Relaxed structures from a DFT study of N on O's site in ZnO (P63mc)

They can include metastable forms and reference structures, such as a clean host or a free molecule. Learned potentials proposed many of the starting structures, and made any amorphous part.

A periodic cell (NO149Zn150, net moment 1 μB), relaxed in HSE06:
300
Lattice="16.2469 0 0 -8.1234 14.0702 0 0 0 15.663" pbc="T T T"
Zn 6.521 1.88 -0.001
Zn 9.747 1.877 -0.001
Zn 12.974 1.88 -0.001
Zn 9.747 7.501 0.001
Zn -4.874 10.307 0.007
Zn 8.122 10.307 0.007
Zn -6.499 13.133 0.044
O -0.003 1.866 1.946
O 3.25 1.866 1.946
O 6.501 1.874 1.985
O 9.747 1.875 1.985
O 12.994 1.874 1.985
O -1.627 4.686 1.983
O 1.624 4.681 1.976
O 4.875 4.686 1.983
O 8.124 4.689 1.984
O 11.371 4.689 1.984
O -3.248 7.498 1.985
O 0 7.499 1.982
O 3.248 7.499 1.982
O 6.496 7.498 1.985
O 9.747 7.5 1.987
O -4.871 10.305 1.993
O -1.624 10.313 1.985
O 1.624 10.314 1.983
O 4.872 10.313 1.985
O 8.119 10.305 1.993
O -6.499 13.1 2.03
O -3.249 13.126 1.985
O 0 13.129 1.983
O 3.248 13.129 1.983
O 6.497 13.126 1.985
Zn 1.624 0.928 2.585
Zn 4.872 0.934 2.598
Zn 8.124 0.934 2.609
Zn 11.371 0.934 2.609
Zn 14.623 0.934 2.598
Zn -0.001 3.738 2.589
Zn 3.249 3.738 2.589
Zn 6.5 3.75 2.608
Zn 9.747 3.751 2.608
Zn 12.995 3.75 2.608
Zn -1.623 6.561 2.607
Zn 1.624 6.557 2.601
Zn 4.871 6.561 2.607
Zn 8.122 6.564 2.61
Zn 11.373 6.564 2.61
Zn -3.245 9.372 2.613
Zn 0.001 9.375 2.607
Zn 3.247 9.375 2.607
Zn 6.493 9.372 2.613
Zn 9.747 9.375 2.616
Zn -4.864 12.179 2.622
Zn -1.623 12.19 2.608
Zn 1.624 12.19 2.606
Zn 4.871 12.19 2.608
Zn 8.112 12.179 2.622
O 1.624 0.938 4.579
O 4.872 0.936 4.586
O 8.123 0.936 4.595
O 11.372 0.936 4.595
O 14.623 0.936 4.586
O -0.001 3.745 4.579
O 3.249 3.745 4.579
O 6.499 3.751 4.593
O 9.747 3.751 4.594
O 12.996 3.751 4.593
O -1.625 6.564 4.593
O 1.624 6.562 4.589
O 4.873 6.564 4.593
O 8.123 6.565 4.596
O 11.372 6.565 4.596
O -3.249 9.377 4.599
O 0 9.378 4.594
O 3.248 9.378 4.594
O 6.497 9.377 4.599
O 9.747 9.379 4.603
O -4.87 12.19 4.608
O -1.624 12.192 4.595
O 1.624 12.192 4.593
O 4.872 12.192 4.595
O 8.118 12.19 4.608
Zn 0.002 1.872 5.212
Zn 3.246 1.872 5.212
Zn 6.496 1.874 5.213
Zn 9.747 1.875 5.217
Zn 12.998 1.874 5.213
Zn -1.622 4.686 5.21
Zn 1.624 4.684 5.204
Zn 4.87 4.686 5.21
Zn 8.123 4.689 5.218
Zn 11.372 4.689 5.218
Zn -3.249 7.501 5.22
Zn 0.001 7.501 5.215
Zn 3.247 7.501 5.215
Zn 6.497 7.501 5.22
Zn 9.747 7.502 5.222
Zn -4.874 10.314 5.227
Zn -1.624 10.316 5.219
Zn 1.624 10.316 5.217
Zn 4.872 10.316 5.219
Zn 8.122 10.314 5.227
Zn -6.499 13.132 5.212
Zn -3.247 13.132 5.22
Zn 0 13.13 5.218
Zn 3.248 13.13 5.218
Zn 6.495 13.132 5.22
O 0 1.877 7.201
O 3.248 1.877 7.201
O 6.498 1.877 7.2
O 9.747 1.877 7.203
O 12.997 1.877 7.2
O -1.625 4.691 7.198
O 1.624 4.69 7.193
O 4.873 4.691 7.198
O 8.123 4.692 7.204
O 11.372 4.692 7.204
O -3.251 7.506 7.206
O 0 7.504 7.202
O 3.248 7.504 7.202
O 6.498 7.506 7.206
O 9.747 7.507 7.208
O -4.875 10.322 7.214
O -1.625 10.319 7.206
O 1.624 10.318 7.204
O 4.873 10.319 7.206
O 8.123 10.322 7.214
O -6.499 13.137 7.203
O -3.251 13.133 7.208
O -0.001 13.131 7.204
O 3.249 13.131 7.204
O 6.499 13.133 7.208
Zn 1.624 0.94 7.829
Zn 4.874 0.939 7.825
Zn 8.123 0.938 7.824
Zn 11.372 0.938 7.824
Zn 14.62 0.939 7.825
Zn 0 3.755 7.82
Zn 3.248 3.755 7.82
Zn 6.498 3.753 7.822
Zn 9.747 3.753 7.827
Zn 12.997 3.753 7.822
Zn -1.625 6.567 7.825
Zn 1.624 6.565 7.823
Zn 4.873 6.567 7.825
Zn 8.123 6.568 7.829
Zn 11.372 6.568 7.829
Zn -3.25 9.382 7.832
Zn 0 9.38 7.828
Zn 3.248 9.38 7.828
Zn 6.498 9.382 7.832
Zn 9.747 9.382 7.835
Zn -4.878 12.199 7.833
Zn -1.625 12.194 7.829
Zn 1.624 12.194 7.828
Zn 4.873 12.194 7.829
Zn 8.126 12.199 7.833
O 1.624 0.949 9.821
O 4.877 0.941 9.812
O 8.124 0.938 9.81
O 11.371 0.938 9.81
O 14.618 0.941 9.812
O -0.002 3.761 9.807
O 3.25 3.761 9.807
O 6.499 3.756 9.809
O 9.747 3.754 9.813
O 12.995 3.756 9.809
O -1.627 6.572 9.812
O 1.624 6.569 9.811
O 4.875 6.572 9.812
O 8.124 6.57 9.815
O 11.371 6.57 9.815
O -3.254 9.387 9.819
O -0.001 9.382 9.814
O 3.249 9.382 9.814
O 6.502 9.387 9.819
O 9.747 9.386 9.821
O -4.883 12.206 9.824
O -1.627 12.197 9.816
O 1.624 12.195 9.815
O 4.875 12.197 9.816
O 8.132 12.206 9.824
Zn -0.01 1.888 10.424
Zn 3.258 1.888 10.424
Zn 6.503 1.881 10.432
Zn 9.747 1.878 10.435
Zn 12.992 1.881 10.432
Zn -1.629 4.697 10.434
Zn 1.624 4.695 10.435
Zn 4.877 4.697 10.434
Zn 8.124 4.694 10.437
Zn 11.371 4.694 10.437
Zn -3.252 7.51 10.439
Zn -0.001 7.506 10.437
Zn 3.249 7.506 10.437
Zn 6.5 7.51 10.439
Zn 9.747 7.509 10.441
Zn -4.877 10.327 10.445
Zn -1.625 10.32 10.44
Zn 1.624 10.319 10.439
Zn 4.873 10.32 10.44
Zn 8.125 10.327 10.445
Zn -3.25 13.135 10.441
Zn -0.001 13.134 10.438
Zn 3.249 13.134 10.438
Zn 6.498 13.135 10.441
Zn -6.499 13.148 10.458
O -0.017 1.894 12.415
O 3.265 1.894 12.415
O 6.507 1.883 12.417
O 9.747 1.88 12.421
O 12.988 1.883 12.417
O -1.634 4.699 12.419
O 1.624 4.691 12.422
O 4.882 4.699 12.419
O 8.125 4.696 12.423
O 11.369 4.696 12.423
O -3.254 7.513 12.425
O -0.001 7.505 12.423
O 3.249 7.505 12.423
O 6.502 7.513 12.425
O 9.747 7.513 12.427
O -4.88 10.337 12.432
O -1.626 10.32 12.426
O 1.624 10.318 12.425
O 4.874 10.32 12.426
O 8.128 10.337 12.432
O -3.253 13.134 12.427
O -0.001 13.133 12.424
O 3.249 13.133 12.424
O 6.501 13.134 12.427
O -6.499 13.187 12.464
Zn 4.889 0.939 13.042
Zn 8.126 0.939 13.047
Zn 11.369 0.939 13.047
Zn 14.606 0.94 13.042
Zn 1.624 1.009 13.014
Zn -0.01 3.772 13.05
Zn 3.258 3.772 13.05
Zn 6.503 3.757 13.047
Zn 9.747 3.755 13.048
Zn 12.992 3.757 13.047
Zn -1.63 6.574 13.048
Zn 1.624 6.569 13.049
Zn 4.878 6.574 13.048
Zn 8.124 6.571 13.05
Zn 11.371 6.571 13.05
Zn -0.002 9.381 13.05
Zn 3.25 9.381 13.05
Zn 1.624 12.194 13.049
Zn -3.256 9.389 13.051
Zn 6.504 9.389 13.051
Zn 9.747 9.388 13.056
Zn -4.879 12.209 13.074
Zn -1.626 12.195 13.051
Zn 4.874 12.195 13.051
Zn 8.127 12.209 13.074
O 4.923 0.928 15.023
O 8.134 0.933 15.032
O 11.361 0.933 15.032
O 14.572 0.928 15.023
O -0.017 3.755 15.031
O 3.265 3.755 15.031
O 6.506 3.754 15.033
O 9.747 3.752 15.034
O 12.989 3.754 15.033
O -1.628 6.567 15.034
O 1.624 6.554 15.034
O 4.875 6.567 15.034
O 8.123 6.567 15.036
O 11.372 6.567 15.036
O -3.248 9.376 15.037
O 0 9.374 15.036
O 3.248 9.374 15.036
O 6.496 9.376 15.037
O 9.747 9.374 15.041
O -1.622 12.188 15.036
O 1.624 12.189 15.035
O 4.871 12.188 15.036
N 1.624 0.916 15.084
O -4.873 12.177 15.054
O 8.121 12.177 15.054
Zn 3.283 1.85 15.605
Zn -0.035 1.85 15.605
Zn -1.634 4.692 15.66
Zn 1.624 4.669 15.651
Zn 4.882 4.692 15.66
Zn 8.126 4.693 15.66
Zn 11.369 4.693 15.66
Zn -3.25 7.503 15.661
Zn 0.001 7.497 15.658
Zn 3.247 7.497 15.658
Zn 6.498 7.503 15.661
Zn -1.624 10.313 15.661
Zn 1.624 10.314 15.659
Zn 4.872 10.313 15.661
Zn -3.25 13.126 15.661
Zn 0 13.129 15.658
Zn 3.248 13.129 15.658
Zn 6.498 13.126 15.661

A periodic cell (NO149Zn150, charge -1), relaxed in HSE06:
300
Lattice="16.2469 0 0 -8.1234 14.0702 0 0 0 15.663" pbc="T T T"
Zn 6.503 1.881 0
Zn 9.748 1.877 0.001
Zn 12.992 1.881 0
Zn -1.632 4.692 0
Zn 4.88 4.692 0
Zn 8.126 4.692 0.002
Zn 11.369 4.692 0.002
Zn -3.251 7.503 0.001
Zn 6.499 7.503 0.001
Zn 9.747 7.501 0.002
Zn -4.877 10.312 0
Zn 8.125 10.311 0
O -0.027 1.891 2.011
O 3.275 1.891 2.01
O 6.512 1.88 1.99
O 9.748 1.878 1.989
O 12.983 1.88 1.99
O -1.636 4.7 1.99
O 1.624 4.696 1.981
O 4.884 4.7 1.99
O 8.126 4.692 1.989
O 11.369 4.692 1.989
O -3.252 7.503 1.989
O -0.002 7.507 1.985
O 3.25 7.507 1.985
O 6.5 7.503 1.989
O 9.748 7.5 1.989
O -4.871 10.304 1.99
O -1.623 10.316 1.985
O 1.624 10.318 1.987
O 4.871 10.316 1.985
O 8.119 10.304 1.99
O -6.499 13.101 2.011
O -3.244 13.129 1.981
O 0.003 13.131 1.985
O 3.246 13.131 1.985
O 6.492 13.129 1.981
Zn 1.624 0.938 2.535
Zn 4.878 0.938 2.596
Zn 8.126 0.936 2.61
Zn 11.37 0.936 2.61
Zn 14.617 0.938 2.596
Zn -0.003 3.755 2.596
Zn 3.251 3.755 2.596
Zn 6.499 3.752 2.609
Zn 9.748 3.751 2.613
Zn 12.996 3.752 2.609
Zn -1.625 6.569 2.61
Zn 1.624 6.565 2.601
Zn 4.873 6.569 2.61
Zn 8.122 6.566 2.613
Zn 11.373 6.566 2.613
Zn -3.247 9.379 2.61
Zn 0 9.38 2.609
Zn 3.248 9.38 2.609
Zn 6.495 9.379 2.61
Zn 9.748 9.379 2.609
Zn -4.873 12.19 2.596
Zn -1.626 12.195 2.602
Zn 1.624 12.194 2.609
Zn 4.875 12.195 2.602
Zn 8.121 12.19 2.596
O 1.624 0.938 4.561
O 4.884 0.935 4.592
O 8.127 0.936 4.598
O 11.368 0.936 4.598
O 14.611 0.935 4.592
O -0.003 3.763 4.592
O 3.251 3.763 4.592
O 6.502 3.754 4.597
O 9.748 3.752 4.6
O 12.993 3.754 4.597
O -1.626 6.57 4.598
O 1.624 6.573 4.592
O 4.874 6.57 4.598
O 8.123 6.566 4.6
O 11.372 6.566 4.6
O -3.246 9.377 4.598
O 0.001 9.381 4.597
O 3.248 9.381 4.597
O 6.495 9.377 4.598
O 9.748 9.376 4.597
O -4.867 12.186 4.592
O -1.619 12.191 4.592
O 1.624 12.193 4.597
O 4.868 12.191 4.592
O 8.115 12.186 4.592
Zn 0.003 1.873 5.18
Zn 3.245 1.873 5.18
Zn 6.499 1.876 5.215
Zn 9.748 1.875 5.223
Zn 12.996 1.876 5.215
Zn -1.626 4.691 5.215
Zn 1.624 4.692 5.207
Zn 4.874 4.691 5.215
Zn 8.123 4.69 5.223
Zn 11.372 4.69 5.223
Zn -3.25 7.504 5.223
Zn 0 7.504 5.22
Zn 3.248 7.504 5.22
Zn 6.498 7.504 5.223
Zn 9.748 7.504 5.223
Zn -4.874 10.317 5.215
Zn -1.625 10.319 5.22
Zn 1.624 10.318 5.221
Zn 4.873 10.319 5.22
Zn 8.122 10.317 5.215
Zn -6.499 13.136 5.18
Zn -3.248 13.131 5.207
Zn -0.001 13.131 5.22
Zn 3.249 13.131 5.22
Zn 6.496 13.131 5.207
O -0.004 1.878 7.174
O 3.252 1.878 7.174
O 6.503 1.878 7.201
O 9.748 1.876 7.21
O 12.992 1.878 7.201
O -1.629 4.693 7.201
O 1.624 4.695 7.194
O 4.877 4.693 7.201
O 8.124 4.691 7.209
O 11.371 4.691 7.209
O -3.25 7.504 7.21
O 0 7.505 7.207
O 3.248 7.505 7.207
O 6.498 7.504 7.21
O 9.747 7.502 7.209
O -4.874 10.313 7.201
O -1.624 10.318 7.207
O 1.624 10.318 7.209
O 4.872 10.318 7.207
O 8.122 10.313 7.201
O -6.499 13.128 7.174
O -3.246 13.13 7.194
O 0 13.131 7.207
O 3.248 13.131 7.207
O 6.494 13.13 7.194
Zn 1.624 0.938 7.789
Zn 4.87 0.938 7.811
Zn 8.121 0.938 7.833
Zn 11.374 0.938 7.833
Zn 14.625 0.938 7.811
Zn 0.001 3.749 7.811
Zn 3.247 3.749 7.811
Zn 6.497 3.751 7.83
Zn 9.748 3.751 7.834
Zn 12.998 3.751 7.83
Zn -1.624 6.564 7.832
Zn 1.624 6.563 7.832
Zn 4.872 6.565 7.832
Zn 8.122 6.566 7.834
Zn 11.373 6.566 7.834
Zn -3.251 9.382 7.832
Zn -0.001 9.38 7.834
Zn 3.249 9.38 7.834
Zn 6.499 9.382 7.833
Zn 9.747 9.382 7.83
Zn -4.877 12.197 7.811
Zn -1.628 12.195 7.832
Zn 1.624 12.194 7.834
Zn 4.876 12.195 7.832
Zn 8.125 12.197 7.811
O 1.624 0.938 9.767
O 4.877 0.935 9.792
O 8.123 0.938 9.817
O 11.372 0.938 9.817
O 14.618 0.935 9.792
O 0 3.756 9.792
O 3.248 3.756 9.793
O 6.497 3.751 9.815
O 9.747 3.752 9.819
O 12.998 3.751 9.815
O -1.625 6.566 9.817
O 1.624 6.565 9.817
O 4.873 6.566 9.817
O 8.123 6.566 9.819
O 11.372 6.566 9.819
O -3.25 9.38 9.817
O -0.001 9.38 9.82
O 3.249 9.38 9.82
O 6.498 9.38 9.817
O 9.747 9.381 9.815
O -4.87 12.193 9.792
O -1.626 12.194 9.817
O 1.624 12.194 9.82
O 4.874 12.194 9.817
O 8.119 12.193 9.792
Zn 0.006 1.872 10.417
Zn 3.242 1.872 10.417
Zn 6.489 1.872 10.441
Zn 9.748 1.874 10.444
Zn 13.006 1.872 10.441
Zn -1.618 4.684 10.441
Zn 1.624 4.681 10.44
Zn 4.866 4.684 10.441
Zn 8.12 4.688 10.444
Zn 11.375 4.688 10.444
Zn -3.249 7.505 10.444
Zn 0 7.501 10.445
Zn 3.248 7.501 10.445
Zn 6.497 7.505 10.444
Zn 9.747 7.507 10.444
Zn -4.876 10.327 10.441
Zn -1.627 10.32 10.445
Zn 1.624 10.318 10.445
Zn 4.875 10.32 10.445
Zn 8.124 10.327 10.441
Zn -6.499 13.14 10.417
Zn -3.258 13.137 10.44
Zn -0.003 13.133 10.445
Zn 3.252 13.133 10.445
Zn 6.506 13.136 10.44
O -0.012 1.882 12.375
O 3.26 1.882 12.375
O 6.498 1.875 12.423
O 9.747 1.875 12.428
O 12.997 1.875 12.423
O -1.624 4.69 12.423
O 1.624 4.685 12.422
O 4.872 4.69 12.423
O 8.123 4.69 12.428
O 11.372 4.69 12.428
O -3.249 7.504 12.428
O 0.001 7.504 12.429
O 3.247 7.504 12.429
O 6.497 7.504 12.428
O 9.747 7.504 12.428
O -4.874 10.319 12.423
O -1.625 10.32 12.429
O 1.624 10.318 12.43
O 4.873 10.319 12.429
O 8.122 10.319 12.423
O -6.499 13.119 12.375
O -3.254 13.134 12.422
O -0.002 13.131 12.429
O 3.25 13.131 12.429
O 6.502 13.134 12.422
Zn 1.624 0.938 13.122
Zn 4.85 0.947 13.059
Zn 8.117 0.939 13.053
Zn 11.378 0.939 13.053
Zn 14.645 0.947 13.059
Zn 0.003 3.727 13.059
Zn 3.245 3.727 13.059
Zn 6.492 3.748 13.051
Zn 13.003 3.748 13.051
Zn 9.747 3.751 13.053
Zn -1.624 6.56 13.053
Zn 1.624 6.553 13.055
Zn 4.872 6.56 13.053
Zn 8.122 6.566 13.053
Zn 11.373 6.566 13.053
Zn -3.254 9.384 13.053
Zn -0.002 9.379 13.055
Zn 3.25 9.379 13.055
Zn 6.502 9.384 13.053
Zn 9.747 9.387 13.051
Zn -4.894 12.21 13.059
Zn -1.636 12.2 13.055
Zn 1.624 12.196 13.055
Zn 4.884 12.2 13.055
Zn 8.142 12.21 13.059
N 1.624 0.938 15.042
O 4.909 0.946 15.036
O 8.132 0.938 15.038
O 11.363 0.938 15.038
O 14.586 0.946 15.036
O -0.025 3.779 15.036
O 3.273 3.779 15.036
O 6.51 3.759 15.037
O 9.748 3.753 15.039
O 12.985 3.759 15.037
O -1.63 6.573 15.038
O 1.624 6.565 15.04
O 4.878 6.573 15.038
O 8.124 6.565 15.039
O 11.371 6.565 15.039
O -3.246 9.372 15.038
O -0.001 9.38 15.04
O 3.249 9.38 15.04
O 6.494 9.372 15.038
O 9.747 9.366 15.037
O -4.864 12.159 15.036
O -1.626 12.195 15.04
O 1.624 12.194 15.04
O 4.875 12.195 15.04
O 8.112 12.159 15.036
Zn 0.052 1.845 15.639
Zn 3.196 1.845 15.639
Zn 1.624 4.664 15.648
Zn -3.272 13.145 15.648
Zn 6.521 13.145 15.648
Zn -6.499 13.193 15.639
Zn 0 7.499 15.659
Zn 3.248 7.499 15.659
Zn -1.629 10.321 15.659
Zn 1.624 10.318 15.661
Zn 4.877 10.321 15.659
Zn -0.005 13.134 15.659
Zn 3.254 13.134 15.659

A periodic cell (NO149Zn150, net moment 1 μB), relaxed in DD-r2SCAN (23.1% exact exchange):
300
Lattice="16.1289 0 0 -8.0644 13.968 0 0 0 15.5288" pbc="T T T"
Zn 6.476 1.867 -0.001
Zn 12.877 1.867 -0.001
Zn 9.677 7.446 0
Zn -4.838 10.231 0.006
Zn 8.063 10.231 0.006
Zn -6.452 13.03 0.05
O -0.003 1.851 1.928
O 3.227 1.851 1.927
O 6.454 1.86 1.969
O 9.677 1.861 1.969
O 12.9 1.86 1.969
O 1.612 4.646 1.959
O -1.615 4.65 1.966
O 4.84 4.65 1.966
O 8.065 4.654 1.967
O 11.289 4.654 1.967
O -3.224 7.443 1.969
O 0.001 7.443 1.965
O 3.224 7.443 1.965
O 6.449 7.443 1.969
O 9.677 7.445 1.971
O -4.836 10.229 1.977
O -1.612 10.237 1.969
O 1.612 10.238 1.966
O 4.836 10.237 1.969
O 8.06 10.229 1.977
O -6.452 13.002 2.019
O -3.225 13.029 1.969
O 0 13.033 1.966
O 3.224 13.033 1.966
O 6.449 13.03 1.969
Zn 1.612 0.921 2.56
Zn 4.836 0.926 2.574
Zn 8.065 0.926 2.585
Zn 11.288 0.926 2.585
Zn 14.517 0.926 2.574
Zn -0.001 3.709 2.565
Zn 3.225 3.709 2.564
Zn 6.453 3.722 2.584
Zn 9.677 3.723 2.585
Zn 12.901 3.722 2.584
Zn -1.611 6.512 2.583
Zn 1.612 6.507 2.577
Zn 4.836 6.512 2.583
Zn 8.063 6.516 2.586
Zn 11.29 6.516 2.586
Zn -3.221 9.303 2.59
Zn 0.001 9.305 2.583
Zn 3.223 9.305 2.583
Zn 6.446 9.303 2.59
Zn 9.677 9.306 2.593
Zn -4.826 12.088 2.6
Zn -1.611 12.1 2.584
Zn 1.612 12.101 2.582
Zn 4.835 12.1 2.584
Zn 8.051 12.088 2.6
O 1.612 0.931 4.538
O 4.836 0.929 4.547
O 14.517 0.929 4.548
O -0.001 3.717 4.54
O 3.225 3.717 4.54
O 1.612 6.513 4.55
O 8.064 0.928 4.556
O 11.289 0.928 4.556
O 6.452 3.723 4.555
O 9.677 3.723 4.556
O 12.902 3.723 4.555
O -1.613 6.515 4.555
O 4.837 6.515 4.555
O 8.064 6.517 4.557
O 11.29 6.517 4.558
O -3.225 9.309 4.561
O 0 9.309 4.555
O 3.225 9.309 4.555
O 6.45 9.309 4.561
O 9.677 9.31 4.565
O -4.834 12.1 4.571
O -1.612 12.103 4.556
O 1.612 12.102 4.554
O 4.837 12.103 4.556
O 8.059 12.1 4.571
Zn 0.002 1.857 5.166
Zn 3.222 1.857 5.166
Zn 6.449 1.859 5.166
Zn 9.677 1.861 5.17
Zn 12.904 1.859 5.166
Zn 1.612 4.648 5.157
Zn -1.61 4.651 5.164
Zn 4.834 4.651 5.164
Zn 8.064 4.655 5.172
Zn 11.29 4.655 5.172
Zn -3.225 7.446 5.174
Zn 0.001 7.446 5.169
Zn 3.223 7.446 5.169
Zn 6.449 7.446 5.174
Zn 9.677 7.447 5.176
Zn -4.838 10.238 5.182
Zn -1.612 10.241 5.174
Zn 1.612 10.24 5.171
Zn 4.837 10.241 5.174
Zn 8.062 10.238 5.182
Zn -6.452 13.037 5.165
Zn -3.223 13.036 5.175
Zn 0 13.033 5.172
Zn 3.224 13.033 5.172
Zn 6.448 13.036 5.175
O 0 1.863 7.14
O 3.224 1.863 7.14
O 6.451 1.863 7.139
O 9.677 1.863 7.141
O 12.902 1.863 7.139
O -1.613 4.657 7.136
O 1.612 4.656 7.131
O 4.838 4.657 7.136
O 8.064 4.658 7.143
O 11.289 4.658 7.143
O 0 7.449 7.141
O 3.225 7.449 7.141
O -3.227 7.452 7.145
O 6.451 7.452 7.145
O 9.677 7.452 7.147
O -1.613 10.243 7.145
O 1.612 10.242 7.143
O 4.838 10.243 7.145
O -6.452 13.042 7.141
O -3.227 13.037 7.147
O -0.001 13.035 7.143
O 3.225 13.035 7.143
O 6.451 13.037 7.147
O -4.84 10.246 7.154
O 8.064 10.246 7.154
Zn 1.612 0.933 7.762
Zn 4.839 0.932 7.756
Zn 8.064 0.931 7.755
Zn 11.289 0.931 7.755
Zn 14.514 0.932 7.756
Zn 0 3.728 7.751
Zn 3.225 3.728 7.751
Zn 6.451 3.726 7.753
Zn 9.677 3.725 7.758
Zn 12.903 3.726 7.753
Zn -1.614 6.519 7.756
Zn 1.612 6.517 7.755
Zn 4.838 6.519 7.756
Zn 8.064 6.52 7.761
Zn 11.289 6.52 7.761
Zn -3.226 9.314 7.764
Zn 0 9.311 7.759
Zn 3.225 9.311 7.759
Zn 6.451 9.314 7.764
Zn 9.677 9.313 7.767
Zn -4.843 12.11 7.765
Zn -1.613 12.105 7.761
Zn 1.612 12.104 7.76
Zn 4.838 12.105 7.761
Zn 8.068 12.11 7.765
O 1.612 0.943 9.739
O 4.842 0.933 9.728
O 8.066 0.931 9.726
O 11.288 0.931 9.726
O 14.511 0.933 9.728
O -0.003 3.735 9.723
O 3.227 3.735 9.723
O 6.453 3.729 9.725
O 9.677 3.727 9.729
O 12.901 3.729 9.725
O -1.616 6.525 9.728
O 1.612 6.521 9.727
O 4.84 6.525 9.728
O 8.065 6.523 9.732
O 11.288 6.523 9.732
O -3.23 9.32 9.736
O -0.001 9.314 9.731
O 3.226 9.314 9.731
O 6.455 9.32 9.736
O 9.677 9.318 9.738
O -4.849 12.118 9.741
O -1.615 12.108 9.733
O 1.612 12.106 9.731
O 4.84 12.108 9.733
O 8.073 12.118 9.741
Zn -0.011 1.874 10.332
Zn 3.235 1.874 10.332
Zn 6.457 1.867 10.34
Zn 9.677 1.864 10.344
Zn 12.897 1.867 10.34
Zn -1.618 4.663 10.342
Zn 1.612 4.66 10.344
Zn 4.842 4.663 10.342
Zn 8.065 4.66 10.346
Zn 11.288 4.66 10.346
Zn -3.228 7.456 10.348
Zn -0.001 7.451 10.346
Zn 3.225 7.451 10.346
Zn 6.453 7.456 10.348
Zn -1.613 10.245 10.35
Zn 1.612 10.244 10.348
Zn 4.838 10.245 10.35
Zn -3.227 13.039 10.35
Zn -0.001 13.038 10.347
Zn 3.225 13.038 10.347
Zn 6.451 13.039 10.35
Zn 9.677 7.455 10.35
Zn -4.841 10.253 10.355
Zn 8.066 10.253 10.355
Zn -6.452 13.053 10.371
O -0.02 1.882 12.307
O 3.245 1.882 12.307
O 6.461 1.869 12.31
O 9.677 1.866 12.314
O 12.893 1.869 12.31
O -1.623 4.666 12.313
O 1.612 4.656 12.316
O 4.848 4.666 12.313
O 8.067 4.663 12.317
O 11.287 4.663 12.317
O -0.001 7.45 12.318
O 3.225 7.45 12.318
O -3.231 7.46 12.319
O 6.456 7.46 12.319
O 9.677 7.459 12.321
O -1.614 10.244 12.32
O 1.612 10.242 12.319
O 4.839 10.244 12.32
O -4.845 10.264 12.326
O 8.07 10.264 12.326
O -3.23 13.038 12.321
O -0.001 13.037 12.318
O 3.226 13.037 12.318
O 6.454 13.038 12.321
O -6.452 13.096 12.36
Zn 4.854 0.933 12.926
Zn 8.067 0.932 12.934
Zn 11.286 0.932 12.934
Zn 14.499 0.933 12.926
Zn 1.612 1.009 12.9
Zn -0.011 3.745 12.935
Zn 3.236 3.745 12.935
Zn 6.456 3.729 12.934
Zn 9.677 3.727 12.934
Zn 12.897 3.729 12.934
Zn -1.619 6.528 12.935
Zn 1.612 6.52 12.936
Zn 4.844 6.528 12.935
Zn 8.066 6.524 12.936
Zn 11.288 6.524 12.936
Zn -3.233 9.322 12.938
Zn -0.002 9.312 12.936
Zn 3.226 9.312 12.936
Zn 6.457 9.322 12.938
Zn 9.677 9.32 12.943
Zn -1.615 12.106 12.938
Zn 1.612 12.105 12.936
Zn 4.839 12.106 12.938
Zn -4.845 12.123 12.962
Zn 8.07 12.123 12.962
O 4.892 0.918 14.893
O 8.076 0.925 14.904
O 11.277 0.925 14.904
O 14.461 0.918 14.893
O -0.018 3.725 14.903
O 3.242 3.725 14.903
O 6.459 3.726 14.905
O 9.677 3.724 14.906
O 12.895 3.726 14.905
O -1.616 6.518 14.905
O 1.612 6.504 14.906
O 4.84 6.518 14.905
O 8.064 6.519 14.908
O 11.289 6.519 14.908
O -3.225 9.307 14.908
O 0.001 9.304 14.907
O 3.224 9.304 14.907
O 6.449 9.307 14.908
O 9.677 9.306 14.913
O -4.839 12.088 14.927
O -1.61 12.097 14.908
O 1.612 12.099 14.906
O 4.835 12.097 14.908
O 8.063 12.088 14.927
N 1.612 0.907 14.955
Zn -0.043 1.836 15.469
Zn 3.267 1.836 15.468
Zn 9.677 1.864 15.526
Zn 1.612 4.632 15.516
Zn -1.623 4.658 15.525
Zn 4.847 4.658 15.525
Zn 8.067 4.659 15.525
Zn 11.286 4.659 15.525
Zn -3.227 7.448 15.526
Zn 0.002 7.441 15.522
Zn 3.222 7.441 15.522
Zn 6.451 7.448 15.526
Zn -1.612 10.237 15.525
Zn 1.612 10.238 15.523
Zn 4.836 10.237 15.525
Zn -3.226 13.029 15.525
Zn 0 13.032 15.522
Zn 3.224 13.032 15.522
Zn 6.451 13.029 15.525
